Relaxed surfaces of MnFeGa (Pnma)

Miller indices refer to the conventional cell with roughly a = 5.0 Å, b = 4.1 Å, c = 7.6 Å. A slab's termination, or an adsorbate's site, needn't be the most stable one. Unless it was free, the lattice is the bulk crystal's, which may come from another functional.

A (210) slab with S added as an adsorbate (16 Fe, 16 Ga, 16 Mn and 1 S atoms, net moment 97.7 μB), relaxed in r2SCAN with the first 24 atoms held:
49
Lattice="7.6983 0 0 0 9.6292 0 0 0 21.1735" pbc="T T F"
Ga 2.617 4.503 5.726
Ga 1.232 9.318 5.726
Mn 2.569 1.945 6.107
Mn 5.127 4.126 6.15
Mn 1.28 6.76 6.107
Mn 6.42 8.941 6.15
Ga 5.104 1.558 6.23
Fe 0.17 4.272 6.184
Ga 6.443 6.373 6.23
Fe 3.679 9.087 6.184
Fe 7.576 1.793 6.313
Fe 3.972 6.607 6.313
Ga 1.198 3.111 8.095
Ga 2.651 7.925 8.095
Mn 1.39 0.576 8.222
Fe 3.732 2.975 8.211
Mn 2.459 5.39 8.222
Fe 0.117 7.79 8.211
Fe 4.023 0.525 8.325
Mn 6.341 2.905 8.257
Fe 7.524 5.34 8.325
Mn 5.206 7.719 8.257
Ga 6.548 0.392 8.5
Ga 4.999 5.207 8.5
Ga 2.704 1.826 10.18
Ga 1.133 6.64 10.174
Fe 0.169 1.692 10.343
Fe 3.653 6.504 10.329
Mn 5.244 1.645 10.443
Mn 1.369 4.126 10.417
Mn 2.494 8.949 10.401
Fe 3.975 4.06 10.459
Mn 6.274 6.482 10.477
Fe 7.576 8.874 10.483
Ga 6.515 3.938 10.566
Ga 5.033 8.747 10.556
Fe 3.753 0.369 12.422
Ga 1.276 0.665 12.412
Fe 0.152 5.226 12.38
Ga 2.628 5.44 12.412
Fe 7.547 2.772 12.477
Mn 2.591 2.884 12.525
Fe 4.052 7.524 12.481
Mn 1.4 7.715 12.515
Mn 6.442 0.327 12.582
Mn 5.154 5.082 12.56
Ga 5.082 2.561 12.894
Ga 6.62 7.296 12.969
S 5.064 8.742 14.098

A (210) slab with S added as an adsorbate (16 Fe, 16 Ga, 16 Mn and 1 S atoms, net moment 97.4 μB), relaxed in r2SCAN with the first 24 atoms held:
49
Lattice="7.6983 0 0 0 9.6292 0 0 0 21.1735" pbc="T T F"
Ga 2.617 4.503 5.726
Ga 1.232 9.318 5.726
Mn 2.569 1.945 6.107
Mn 5.127 4.126 6.15
Mn 1.28 6.76 6.107
Mn 6.42 8.941 6.15
Ga 5.104 1.558 6.23
Fe 0.17 4.272 6.184
Ga 6.443 6.373 6.23
Fe 3.679 9.087 6.184
Fe 7.576 1.793 6.313
Fe 3.972 6.607 6.313
Ga 1.198 3.111 8.095
Ga 2.651 7.925 8.095
Mn 1.39 0.576 8.222
Fe 3.732 2.975 8.211
Mn 2.459 5.39 8.222
Fe 0.117 7.79 8.211
Fe 4.023 0.525 8.325
Mn 6.341 2.905 8.257
Fe 7.524 5.34 8.325
Mn 5.206 7.719 8.257
Ga 6.548 0.392 8.5
Ga 4.999 5.207 8.5
Ga 2.69 1.841 10.191
Ga 1.147 6.646 10.177
Fe 0.161 1.7 10.342
Fe 3.683 6.523 10.316
Mn 5.241 1.647 10.442
Mn 1.339 4.144 10.401
Mn 6.317 6.45 10.445
Mn 2.48 8.944 10.398
Fe 3.949 4.072 10.482
Fe 7.575 8.879 10.463
Ga 6.498 3.923 10.602
Ga 5.045 8.74 10.57
Fe 3.705 0.431 12.329
Ga 1.225 0.641 12.402
Fe 0.111 5.295 12.402
Ga 2.616 5.491 12.416
Fe 7.51 2.738 12.537
Fe 4.008 7.574 12.463
Mn 1.28 7.724 12.512
Mn 6.401 0.309 12.562
Mn 2.52 2.877 12.568
Mn 5.137 5.108 12.559
Ga 5.047 2.514 12.928
Ga 6.464 7.395 12.895
S 1.001 4.021 14

A (210) slab (16 Fe, 16 Ga and 16 Mn atoms, net moment 98.7 μB), relaxed in r2SCAN with the first 24 atoms held:
48
Lattice="7.6983 0 0 0 9.6292 0 0 0 21.1735" pbc="T T F"
Ga 2.617 4.503 5.726
Ga 1.232 9.318 5.726
Mn 2.569 1.945 6.107
Mn 5.127 4.126 6.15
Mn 1.28 6.76 6.107
Mn 6.42 8.941 6.15
Ga 5.104 1.558 6.23
Fe 0.17 4.272 6.184
Ga 6.443 6.373 6.23
Fe 3.679 9.087 6.184
Fe 7.576 1.793 6.313
Fe 3.972 6.607 6.313
Ga 1.198 3.111 8.095
Ga 2.651 7.925 8.095
Mn 1.39 0.576 8.222
Fe 3.732 2.975 8.211
Mn 2.459 5.39 8.222
Fe 0.117 7.79 8.211
Fe 4.023 0.525 8.325
Mn 6.341 2.905 8.257
Fe 7.524 5.34 8.325
Mn 5.206 7.719 8.257
Ga 6.548 0.392 8.5
Ga 4.999 5.207 8.5
Ga 2.699 1.826 10.175
Ga 1.15 6.641 10.174
Fe 0.173 1.696 10.345
Fe 3.677 6.511 10.345
Mn 1.364 4.129 10.416
Mn 6.305 6.464 10.449
Mn 2.489 8.941 10.416
Mn 5.242 1.649 10.451
Fe 3.969 4.058 10.465
Fe 7.581 8.873 10.466
Ga 6.508 3.93 10.573
Ga 5.043 8.745 10.573
Fe 3.723 0.424 12.36
Ga 1.251 0.663 12.432
Fe 0.135 5.241 12.361
Ga 2.605 5.475 12.441
Fe 7.52 2.763 12.488
Mn 2.562 2.912 12.526
Fe 4.031 7.575 12.484
Mn 1.293 7.725 12.524
Mn 6.411 0.272 12.566
Mn 5.142 5.086 12.564
Ga 5.073 2.531 12.942
Ga 6.48 7.347 12.94
